Relaxed crystal structures

HfCrGe (P-62m), relaxed in PBE:
{"group": "P-62m", "cell": {"a": 6.782, "c": 3.684}, "sites": [["Hf", "3f", 0.4088, 0, 0], ["Cr", "3g", 0.7558, 0, 0.5], ["Ge", "1a", 0, 0, 0], ["Ge", "2d", "1/3", "2/3", 0.5]]}
